Relaxed structures from a DFT study of these cases:
- the reaction O-H* + MoCl5 → O-MoCl4* + HCl at a full inhibitor layer of butanethiol (bound by BuSH + OH* → C4H9S* + H2O; 3.3 per nm²), less one molecule per cell, on amorphous HfO2 with 6.7 OH per nm²
- MoCl5 adsorbed on a full inhibitor layer of butanethiol (bound by BuSH + OH* → C4H9S* + H2O; 3.3 per nm²), less one molecule per cell, on amorphous HfO2 with 6.7 OH per nm²
- the reaction O-H* + MoCl5 → O-MoCl4* + HCl at a full inhibitor layer of butanethiol (bound by BuSH + OH* → C4H9S* + H2O; 3.3 per nm²) on amorphous HfO2 with 6.7 OH per nm²
- the reaction [C4H9S]* + MoCl5 → Cl* + [C4H9S]MoCl4 at a full inhibitor layer of butanethiol (bound by BuSH + OH* → C4H9S* + H2O; 3.3 per nm²), less one molecule per cell, on amorphous HfO2 with 6.7 OH per nm²
- the reaction MoCl5 → MoCl4* + Cl* at a full inhibitor layer of butanethiol (bound by BuSH + OH* → C4H9S* + H2O; 3.3 per nm²), less one molecule per cell, on amorphous HfO2 with 6.7 OH per nm²
- the reaction [C4H9S]* + MoCl5 → Cl* + [C4H9S]MoCl4 at a full inhibitor layer of butanethiol (bound by BuSH + OH* → C4H9S* + H2O; 3.3 per nm²) on amorphous HfO2 with 6.7 OH per nm²
- MoCl5 adsorbed on a full inhibitor layer of butanethiol (bound by BuSH + OH* → C4H9S* + H2O; 3.3 per nm²) on amorphous HfO2 with 6.7 OH per nm²
- the reaction MoCl5 → MoCl4* + Cl* at a full inhibitor layer of butanethiol (bound by BuSH + OH* → C4H9S* + H2O; 3.3 per nm²) on amorphous HfO2 with 6.7 OH per nm²

They can include metastable forms and reference structures, such as a clean host or a free molecule. Learned potentials proposed many of the starting structures, and made any amorphous part.

A slab (C12Cl5H38Hf28MoO60S3, net moment 1 μB), relaxed in r2SCAN+rVV10 with the first 49 atoms held:
147
Lattice="11.0452 0 0 -0.3012 10.8186 0 0 0 30" pbc="T T F"
H 3.936 6.808 6
O 4.147 7.473 6.655
H 0.503 1.544 7.021
H 2.618 3.776 7.005
O 1.034 0.885 7.479
O 1.971 3.436 7.627
H 6.892 8.544 7.691
O 1.544 9.102 7.87
O 9.528 8.735 8.066
Hf 3.057 7.979 8.209
H 4.377 10.627 8.22
O 2.018 6.307 8.3
O 4.565 9.685 8.312
O 6.901 8.257 8.61
Hf -0.088 9.996 8.559
O 10.165 4.413 8.75
Hf 2.333 1.742 8.914
O 4.261 1.958 8.916
Hf 1.026 4.792 8.981
H 6.879 6.044 8.958
O 9.872 0.572 9.287
O 6.962 5.309 9.578
O 7.571 2.533 9.751
Hf 8.725 8.243 9.782
O 1.72 0.124 9.932
Hf 5.617 9.168 10.042
O 1.548 3.061 10.13
Hf 8.717 4.309 10.109
O 3.958 7.954 10.117
Hf 5.618 2.347 10.356
O 9.403 6.454 10.389
O 10.53 9.066 10.431
O 5.564 0.263 10.567
Hf 8.797 1.012 10.78
O 7.66 9.826 10.836
O 0.983 5.385 10.872
O 5.046 4.194 10.951
O 6.887 7.56 10.973
O 9.74 2.813 11.216
Hf 6.206 5.764 11.69
O 1.466 8.172 11.661
Hf 0.733 10.249 11.7
Hf -0.152 6.857 11.828
Hf 0.517 3.438 11.92
O 7.726 4.499 11.956
O 4.279 2.079 12.061
O 6.846 1.814 12.203
Hf 3.387 7.977 12.179
O 5.192 9.052 12.168
O 9.965 0.183 12.26
O 1.005 1.49 12.347
O 4.183 6.153 12.365
O 10.273 5.041 12.609
O 2.807 10.184 12.593
Hf 5.139 0.317 12.681
Hf 7.379 8.712 12.738
Hf 4.029 3.962 12.812
O 9.399 8.123 12.8
O 2.046 4.109 13.179
O 6.834 6.866 13.396
O 6.665 10.445 13.543
Hf 7.39 3.181 13.593
O 5.784 4.385 13.616
O 0.431 9.896 13.715
O 0.392 6.854 13.904
Hf 10.773 1.068 13.982
O -0.031 3.142 14.195
O 8.842 1.789 14.282
O 3.045 8.071 14.265
O 4.426 0.169 14.642
O 3.794 2.787 14.563
Hf 10.274 5.116 14.592
Hf 10.132 8.607 14.743
Hf 2.24 10.087 14.74
O 8.271 4.733 14.839
O 7.895 8.696 14.922
O 1.575 1.172 15.048
O 6.465 1.916 15.023
H 4.837 7.331 15.027
Hf 1.902 3.294 15.128
Hf 7.886 0.247 15.16
O 3.314 5.243 15.329
Hf 7.505 6.645 15.275
O 9.581 10.531 15.35
Hf 1.874 6.835 15.397
O 9.522 6.822 15.606
O 5.416 6.952 15.716
O 0.846 5.035 15.8
O 0.921 8.597 15.825
Hf 4.664 1.711 15.995
H 6.401 3.615 16.747
O 5.439 3.606 16.819
Hf 4.495 5.47 16.847
O 2.979 2.878 16.942
O 3.002 6.973 17.192
S 3.073 10.444 17.232
H 1.052 0.224 17.252
S 6.754 0.499 17.409
Cl 10.657 2.654 17.431
H 2.54 2.568 17.744
H 8.137 4.071 17.706
H 3.019 7.78 17.726
S 6.922 6.166 17.766
H 5.564 9.123 17.807
C 1.458 10.782 18.039
H 0.057 3.676 18.165
H 7.28 9.225 18.232
H 0.943 8.708 18.264
C 6.315 9.73 18.317
H 9.935 10.138 18.416
C 7.934 4.816 18.481
H 1.884 0.84 18.676
H 8.893 5.271 18.74
O 3.916 5.059 18.902
C 0.928 9.623 18.862
Cl 0.721 5.29 19.182
C 10.535 9.901 19.304
H 6.311 3.764 19.423
H 9.849 7.846 19.4
H 8.328 2.314 19.538
C 7.283 4.185 19.7
H 1.565 9.454 19.737
C 5.946 9.95 19.771
H 5.018 10.531 19.824
H 10.513 10.8 19.931
H 4.973 8.049 20.025
C 9.915 8.725 20.048
Mo 2.832 4.923 20.223
C 8.158 3.086 20.296
H 6.722 10.552 20.255
Cl 2.145 2.715 20.375
H 7.086 4.96 20.449
H 6.679 8.028 20.409
H 8.908 8.964 20.397
H 9.143 3.498 20.547
C 5.768 8.628 20.51
H 10.514 8.445 20.917
Cl 2.465 6.99 21.148
H 6.541 2.046 21.297
C 7.522 2.466 21.533
H 8.142 1.666 21.941
Cl 4.221 4.488 21.997
C 5.436 8.829 21.981
H 4.516 9.408 22.099
H 7.377 3.212 22.317
H 5.293 7.875 22.49
H 6.236 9.371 22.491

A slab (C12Cl4H37Hf28MoO60S3, net moment 1 μB), relaxed in r2SCAN+rVV10 with the first 49 atoms held:
145
Lattice="11.0452 0 0 -0.3012 10.8186 0 0 0 30" pbc="T T F"
H 3.936 6.808 6
O 4.147 7.473 6.655
H 0.503 1.544 7.021
H 2.618 3.776 7.005
O 1.034 0.885 7.479
O 1.971 3.436 7.627
H 6.892 8.544 7.691
O 1.544 9.102 7.87
O 9.528 8.735 8.066
Hf 3.057 7.979 8.209
H 4.377 10.627 8.22
O 2.018 6.307 8.3
O 4.565 9.685 8.312
O 6.901 8.257 8.61
Hf -0.088 9.996 8.559
O 10.165 4.413 8.75
Hf 2.333 1.742 8.914
O 4.261 1.958 8.916
Hf 1.026 4.792 8.981
H 6.879 6.044 8.958
O 9.872 0.572 9.287
O 6.962 5.309 9.578
O 7.571 2.533 9.751
Hf 8.725 8.243 9.782
O 1.72 0.124 9.932
Hf 5.617 9.168 10.042
O 1.548 3.061 10.13
Hf 8.717 4.309 10.109
O 3.958 7.954 10.117
Hf 5.618 2.347 10.356
O 9.403 6.454 10.389
O 10.53 9.066 10.431
O 5.564 0.263 10.567
Hf 8.797 1.012 10.78
O 7.66 9.826 10.836
O 0.983 5.385 10.872
O 5.046 4.194 10.951
O 6.887 7.56 10.973
O 9.74 2.813 11.216
Hf 6.206 5.764 11.69
O 1.466 8.172 11.661
Hf 0.733 10.249 11.7
Hf -0.152 6.857 11.828
Hf 0.517 3.438 11.92
O 7.726 4.499 11.956
O 4.279 2.079 12.061
O 6.846 1.814 12.203
Hf 3.387 7.977 12.179
O 5.192 9.052 12.168
O 9.973 0.185 12.258
O 1.008 1.496 12.358
O 4.19 6.156 12.362
O 10.275 5.042 12.611
O 2.807 10.187 12.593
Hf 5.134 0.316 12.686
Hf 7.379 8.705 12.738
Hf 4.042 3.969 12.811
O 9.406 8.122 12.809
O 2.048 4.102 13.151
O 6.829 6.862 13.399
O 6.673 10.439 13.525
Hf 7.401 3.17 13.586
O 5.796 4.377 13.617
O 0.439 9.907 13.727
O 0.399 6.843 13.915
Hf 10.775 1.07 13.991
O -0.04 3.149 14.214
O 8.847 1.782 14.296
O 3.032 8.08 14.276
O 3.809 2.77 14.545
Hf 10.267 5.126 14.595
O 4.431 0.14 14.653
O 8.27 4.727 14.848
Hf 10.133 8.606 14.753
Hf 2.237 10.086 14.764
O 7.882 8.693 14.928
O 6.468 1.877 14.983
H 4.823 7.17 14.974
O 1.561 1.216 15.077
Hf 1.92 3.328 15.074
Hf 7.882 0.221 15.155
O 3.309 5.259 15.193
Hf 7.487 6.635 15.287
Hf 1.875 6.822 15.404
O 9.582 10.521 15.35
O 9.513 6.825 15.61
O 5.378 6.835 15.7
O 0.827 5.002 15.821
O 0.928 8.594 15.836
Hf 4.689 1.709 15.983
H 6.5 3.576 16.708
O 5.541 3.541 16.791
Hf 4.449 5.307 16.8
O 3.073 3.124 16.915
S 3.023 10.603 17.242
O 2.915 6.726 17.253
S 6.749 0.471 17.403
H 1.131 0.74 17.395
H 8.235 4.107 17.64
H 5.476 9.114 17.706
H 2.633 2.913 17.752
S 6.891 6.125 17.754
C 1.8 0.29 18.133
H 2.652 7.069 18.12
H 0.723 9.109 18.132
H 7.139 9.179 18.318
C 6.183 9.705 18.292
C 7.987 4.82 18.436
H 9.889 10.721 18.493
H 8.918 5.322 18.71
C 0.818 9.943 18.832
H 2.09 1.05 18.861
O 4.119 4.995 18.932
H 6.434 3.635 19.34
H 9.605 8.35 19.257
C 10.475 10.336 19.337
H 8.537 2.314 19.421
Cl 1.076 3.752 19.464
C 7.375 4.111 19.632
H 4.78 10.624 19.62
H 1.438 9.598 19.667
C 5.648 9.96 19.688
H 4.511 8.141 19.767
C 9.743 9.163 19.977
H 10.863 0.343 20.052
C 8.317 3.053 20.201
Mo 3.096 4.602 20.246
H 8.757 9.458 20.343
H 6.403 10.491 20.278
H 7.128 4.848 20.404
Cl 1.953 6.647 20.433
C 5.24 8.671 20.392
H 9.271 3.518 20.469
H 6.105 8.005 20.482
Cl 3.727 2.376 20.555
H 10.307 8.759 20.821
H 6.749 1.911 21.167
C 7.715 2.357 21.414
H 3.759 9.594 21.672
H 8.371 1.567 21.786
C 4.636 8.947 21.761
H 7.548 3.065 22.229
Cl 4.075 5.059 22.253
H 4.322 8.026 22.251
H 5.355 9.453 22.41

A slab (C12H38Hf28O60S3), relaxed in r2SCAN+rVV10 with the first 49 atoms held:
141
Lattice="11.0452 0 0 -0.3012 10.8186 0 0 0 30" pbc="T T F"
H 3.936 6.808 6
O 4.147 7.473 6.655
H 0.503 1.544 7.021
H 2.618 3.776 7.005
O 1.034 0.885 7.479
O 1.971 3.436 7.627
H 6.892 8.544 7.691
O 1.544 9.102 7.87
O 9.528 8.735 8.066
Hf 3.057 7.979 8.209
H 4.377 10.627 8.22
O 2.018 6.307 8.3
O 4.565 9.685 8.312
O 6.901 8.257 8.61
Hf -0.088 9.996 8.559
O 10.165 4.413 8.75
Hf 2.333 1.742 8.914
O 4.261 1.958 8.916
Hf 1.026 4.792 8.981
H 6.879 6.044 8.958
O 9.872 0.572 9.287
O 6.962 5.309 9.578
O 7.571 2.533 9.751
Hf 8.725 8.243 9.782
O 1.72 0.124 9.932
Hf 5.617 9.168 10.042
O 1.548 3.061 10.13
Hf 8.717 4.309 10.109
O 3.958 7.954 10.117
Hf 5.618 2.347 10.356
O 9.403 6.454 10.389
O 10.53 9.066 10.431
O 5.564 0.263 10.567
Hf 8.797 1.012 10.78
O 7.66 9.826 10.836
O 0.983 5.385 10.872
O 5.046 4.194 10.951
O 6.887 7.56 10.973
O 9.74 2.813 11.216
Hf 6.206 5.764 11.69
O 1.466 8.172 11.661
Hf 0.733 10.249 11.7
Hf -0.152 6.857 11.828
Hf 0.517 3.438 11.92
O 7.726 4.499 11.956
O 4.279 2.079 12.061
O 6.846 1.814 12.203
Hf 3.387 7.977 12.179
O 5.192 9.052 12.168
O 9.964 0.19 12.263
O 1.003 1.499 12.358
O 4.177 6.15 12.355
O 10.28 5.03 12.609
O 2.801 10.187 12.589
Hf 5.131 0.318 12.683
Hf 7.375 8.715 12.736
Hf 4.025 3.962 12.806
O 9.395 8.117 12.797
O 2.039 4.127 13.182
O 6.82 6.87 13.399
O 6.661 10.448 13.539
Hf 7.381 3.181 13.6
O 5.777 4.389 13.618
O 0.423 9.898 13.708
O 0.399 6.843 13.903
Hf 10.775 1.072 13.993
O 8.84 1.796 14.29
O -0.027 3.141 14.265
O 3.045 8.069 14.262
O 3.791 2.761 14.532
O 4.423 0.144 14.648
Hf 10.282 5.125 14.591
Hf 10.131 8.611 14.738
Hf 2.225 10.084 14.739
O 8.279 4.74 14.824
O 7.893 8.705 14.916
O 6.46 1.919 15.038
O 1.572 1.16 15.062
Hf 1.935 3.312 15.143
Hf 7.876 0.252 15.157
H 4.889 7.51 15.173
Hf 7.498 6.66 15.273
O 3.307 5.211 15.391
Hf 1.897 6.821 15.404
O 9.576 10.533 15.352
O 9.517 6.834 15.598
O 0.831 5.031 15.846
O 5.47 7.073 15.822
O 0.916 8.593 15.811
Hf 4.624 1.699 16.001
H 6.322 3.556 16.704
O 5.366 3.57 16.823
O 2.872 2.686 16.942
Hf 4.516 5.497 16.909
H 8.088 3.862 17.235
O 3.028 7.103 17.162
S 3.082 10.417 17.229
S 6.76 0.478 17.425
H 3.16 8.033 17.427
H 1.159 0.451 17.475
H 10.406 3.151 17.567
H 3.021 3.296 17.695
H 9.875 5.588 17.734
H 5.605 9.064 17.657
S 7.045 5.981 17.757
C 8.067 4.502 18.124
H 0.879 8.798 18.083
C 1.862 0 18.178
H 7.246 9.2 18.302
C 6.265 9.679 18.271
C 10.424 3.667 18.538
O 3.583 4.817 18.537
C 9.499 4.881 18.479
H 10.01 10.366 18.649
H 0.407 4.022 18.663
C 0.959 9.585 18.835
H 2.135 0.762 18.91
H 7.57 3.958 18.927
H 2.921 5.355 18.976
H 9.756 7.912 18.954
H 9.508 5.406 19.44
C 10.612 9.85 19.407
H 9.124 2.18 19.461
C 10.078 2.68 19.645
H 4.578 8.019 19.646
H 1.626 9.214 19.622
H 4.806 10.491 19.61
H 10.841 1.905 19.723
C 5.693 9.852 19.666
C 9.908 8.563 19.819
H 6.184 7.855 20.324
C 5.312 8.516 20.294
H 8.929 8.76 20.262
H 6.42 10.374 20.299
H 10.678 10.531 20.262
H 10.015 3.189 20.611
H 10.498 8.005 20.552
C 4.729 8.683 21.69
H 3.837 9.313 21.667
H 4.45 7.723 22.127
H 5.45 9.158 22.36

A slab (C12Cl5H38Hf28MoO60S3, net moment 1 μB), relaxed in r2SCAN+rVV10 with the first 49 atoms held:
147
Lattice="11.0452 0 0 -0.3012 10.8186 0 0 0 30" pbc="T T F"
H 3.936 6.808 6
O 4.147 7.473 6.655
H 0.503 1.544 7.021
H 2.618 3.776 7.005
O 1.034 0.885 7.479
O 1.971 3.436 7.627
H 6.892 8.544 7.691
O 1.544 9.102 7.87
O 9.528 8.735 8.066
Hf 3.057 7.979 8.209
H 4.377 10.627 8.22
O 2.018 6.307 8.3
O 4.565 9.685 8.312
O 6.901 8.257 8.61
Hf -0.088 9.996 8.559
O 10.165 4.413 8.75
Hf 2.333 1.742 8.914
O 4.261 1.958 8.916
Hf 1.026 4.792 8.981
H 6.879 6.044 8.958
O 9.872 0.572 9.287
O 6.962 5.309 9.578
O 7.571 2.533 9.751
Hf 8.725 8.243 9.782
O 1.72 0.124 9.932
Hf 5.617 9.168 10.042
O 1.548 3.061 10.13
Hf 8.717 4.309 10.109
O 3.958 7.954 10.117
Hf 5.618 2.347 10.356
O 9.403 6.454 10.389
O 10.53 9.066 10.431
O 5.564 0.263 10.567
Hf 8.797 1.012 10.78
O 7.66 9.826 10.836
O 0.983 5.385 10.872
O 5.046 4.194 10.951
O 6.887 7.56 10.973
O 9.74 2.813 11.216
Hf 6.206 5.764 11.69
O 1.466 8.172 11.661
Hf 0.733 10.249 11.7
Hf -0.152 6.857 11.828
Hf 0.517 3.438 11.92
O 7.726 4.499 11.956
O 4.279 2.079 12.061
O 6.846 1.814 12.203
Hf 3.387 7.977 12.179
O 5.192 9.052 12.168
O 9.97 0.192 12.263
O 1.013 1.498 12.367
O 4.184 6.149 12.368
O 10.282 5.037 12.59
O 2.804 10.194 12.592
Hf 5.136 0.314 12.687
Hf 7.373 8.712 12.749
Hf 4.029 3.952 12.793
O 9.396 8.115 12.794
O 2.043 4.126 13.164
O 6.809 6.869 13.456
O 6.668 10.457 13.538
Hf 7.393 3.177 13.591
O 5.777 4.383 13.597
O 0.428 9.907 13.718
O 0.396 6.855 13.908
Hf 10.774 1.071 13.995
O -0.046 3.147 14.209
O 2.973 8.086 14.243
O 8.834 1.77 14.31
O 4.42 0.165 14.65
O 3.806 2.8 14.562
Hf 10.271 5.147 14.572
Hf 10.138 8.61 14.746
Hf 2.226 10.09 14.749
O 8.279 4.749 14.77
O 7.893 8.721 14.881
O 6.451 1.91 14.995
O 1.552 1.193 15.098
Hf 1.899 3.336 15.083
Hf 7.897 0.204 15.175
H 5.202 5.844 15.177
Hf 7.497 6.639 15.319
O 3.194 5.177 15.401
Hf 1.893 6.852 15.415
O 9.585 10.528 15.367
O 9.523 6.835 15.588
O 0.772 5.004 15.85
O 0.911 8.62 15.853
Hf 4.707 1.728 15.99
O 5.63 6.096 16.022
O 2.994 2.953 16.927
H 6.342 3.713 16.988
H 9.073 3.057 17.059
O 5.401 3.515 17.063
Hf 4.026 5.071 17.216
O 3.046 7.009 17.161
S 3.267 10.399 17.164
S 6.816 0.734 17.414
H 3.331 7.866 17.51
Cl 7.398 8.03 17.703
H 0.276 1.934 17.752
H 2.582 2.863 17.798
S 8.193 5.107 17.775
C 9.022 3.525 18.05
H -0.029 4.351 18.134
H 1.071 10.52 18.137
C 2.08 10.508 18.551
H 8.335 2.926 18.654
C 10.394 3.65 18.695
O 2.8 4.664 18.738
C 0.03 2.284 18.766
H 9.363 0.949 18.877
H 5.641 9.837 18.854
H 1.927 8.422 19.035
C 6.247 10.728 19.018
H 2.557 0.641 19.062
H 0.981 2.42 19.293
Cl 5.351 6.15 19.268
H 7.216 10.417 19.413
H 4.879 1.16 19.508
C 10.237 1.224 19.471
H 2.62 5.275 19.455
C 2.285 9.343 19.511
H 10.809 0.313 19.641
Mo 7.837 6.514 19.551
H 10.276 4.052 19.704
Cl 9.971 7.235 19.734
H 3.36 9.208 19.684
C 5.851 0.895 19.944
H 6.422 1.829 19.993
H 9.887 1.584 20.443
H 0.513 9.591 20.72
C 1.595 9.512 20.859
Cl 7.796 4.743 20.985
Cl 7.138 8.022 21.196
H 4.828 10.201 21.298
H 1.92 10.453 21.318
C 5.647 0.345 21.351
H 1.541 7.407 21.37
H 6.622 0.136 21.801
H 3.876 1.515 21.799
C 1.905 8.348 21.791
H 2.982 8.246 21.944
C 4.863 1.314 22.224
H 5.381 2.273 22.307
H 1.434 8.478 22.767
H 4.72 0.92 23.231

A slab (C8ClH29Hf28O60S2), relaxed in r2SCAN+rVV10 with the first 49 atoms held:
128
Lattice="11.0452 0 0 -0.3012 10.8186 0 0 0 30" pbc="T T F"
H 3.936 6.808 6
O 4.147 7.473 6.655
H 0.503 1.544 7.021
H 2.618 3.776 7.005
O 1.034 0.885 7.479
O 1.971 3.436 7.627
H 6.892 8.544 7.691
O 1.544 9.102 7.87
O 9.528 8.735 8.066
Hf 3.057 7.979 8.209
H 4.377 10.627 8.22
O 2.018 6.307 8.3
O 4.565 9.685 8.312
O 6.901 8.257 8.61
Hf -0.088 9.996 8.559
O 10.165 4.413 8.75
Hf 2.333 1.742 8.914
O 4.261 1.958 8.916
Hf 1.026 4.792 8.981
H 6.879 6.044 8.958
O 9.872 0.572 9.287
O 6.962 5.309 9.578
O 7.571 2.533 9.751
Hf 8.725 8.243 9.782
O 1.72 0.124 9.932
Hf 5.617 9.168 10.042
O 1.548 3.061 10.13
Hf 8.717 4.309 10.109
O 3.958 7.954 10.117
Hf 5.618 2.347 10.356
O 9.403 6.454 10.389
O 10.53 9.066 10.431
O 5.564 0.263 10.567
Hf 8.797 1.012 10.78
O 7.66 9.826 10.836
O 0.983 5.385 10.872
O 5.046 4.194 10.951
O 6.887 7.56 10.973
O 9.74 2.813 11.216
Hf 6.206 5.764 11.69
O 1.466 8.172 11.661
Hf 0.733 10.249 11.7
Hf -0.152 6.857 11.828
Hf 0.517 3.438 11.92
O 7.726 4.499 11.956
O 4.279 2.079 12.061
O 6.846 1.814 12.203
Hf 3.387 7.977 12.179
O 5.192 9.052 12.168
O 9.968 0.19 12.26
O 1.005 1.501 12.358
O 4.186 6.155 12.367
O 10.282 5.033 12.613
O 2.803 10.186 12.591
Hf 5.135 0.318 12.684
Hf 7.382 8.718 12.733
Hf 4.024 3.959 12.8
O 9.398 8.125 12.795
O 2.042 4.133 13.186
O 6.852 6.861 13.395
O 6.665 10.447 13.536
Hf 7.38 3.186 13.599
O 5.774 4.396 13.609
O 0.425 9.899 13.711
O 0.387 6.851 13.912
Hf 10.776 1.074 13.991
O 8.84 1.799 14.281
O -0.026 3.144 14.261
O 3.03 8.061 14.261
O 3.797 2.776 14.537
O 4.421 0.158 14.646
Hf 10.274 5.127 14.598
Hf 10.126 8.608 14.741
Hf 2.226 10.091 14.74
O 8.272 4.746 14.813
O 7.886 8.694 14.917
O 6.457 1.914 15.02
O 1.575 1.168 15.056
Hf 1.932 3.319 15.144
H 4.871 7.379 15.054
Hf 7.875 0.262 15.152
Hf 7.488 6.653 15.266
O 9.569 10.533 15.344
O 3.286 5.21 15.427
Hf 1.877 6.835 15.419
O 9.506 6.834 15.61
O 5.45 7.019 15.75
O 0.906 8.602 15.823
O 0.82 5.03 15.852
Hf 4.645 1.717 15.996
O 5.39 3.604 16.823
O 2.887 2.708 16.941
H 6.35 3.602 16.913
Hf 4.498 5.512 16.913
O 3.032 7.133 17.156
S 3.075 10.443 17.226
H 1.159 0.496 17.402
S 6.761 0.467 17.422
H 3.158 8.062 17.423
H 5.617 9.039 17.542
H 3.024 3.299 17.706
Cl 7.049 5.939 17.723
C 1.844 0.068 18.136
H 0.885 8.848 18.152
H 7.255 9.159 18.198
C 6.268 9.629 18.189
H 9.956 10.342 18.402
O 3.608 4.867 18.57
H 2.11 0.858 18.839
C 0.909 9.697 18.838
H 2.948 5.382 19.038
H 9.776 7.972 19.187
C 10.524 10.006 19.278
H 4.678 7.831 19.45
C 5.694 9.717 19.591
H 4.784 10.325 19.564
H 1.515 9.401 19.702
C 9.835 8.798 19.901
H 10.823 0.026 19.983
C 5.363 8.335 20.145
H 6.269 7.721 20.175
H 8.819 9.036 20.222
H 6.401 10.231 20.25
H 10.382 8.439 20.776
C 4.725 8.398 21.525
H 3.802 8.982 21.5
H 4.483 7.402 21.898
H 5.395 8.871 22.246

A molecule (C4Cl4H9MoS, net moment 1 μB), relaxed in r2SCAN+rVV10:
19
C4Cl4H9MoS
C 0.377 -2.381 1.909
C -0.626 -1.63 1.044
C -0.155 -0.215 0.721
C -1.17 0.519 -0.141
S -0.661 2.229 -0.522
H 0.032 -3.392 2.129
H 1.343 -2.459 1.407
H 0.537 -1.868 2.86
H -1.595 -1.587 1.551
H -0.789 -2.173 0.108
H 0.013 0.343 1.648
H 0.801 -0.257 0.195
H -2.116 0.65 0.391
H -1.362 -0.005 -1.076
Mo 0.834 2.404 -2.177
Cl 0.762 0.132 -2.664
Cl 0.877 4.666 -1.693
Cl 2.969 2.185 -1.491
Cl -0.07 2.839 -4.197
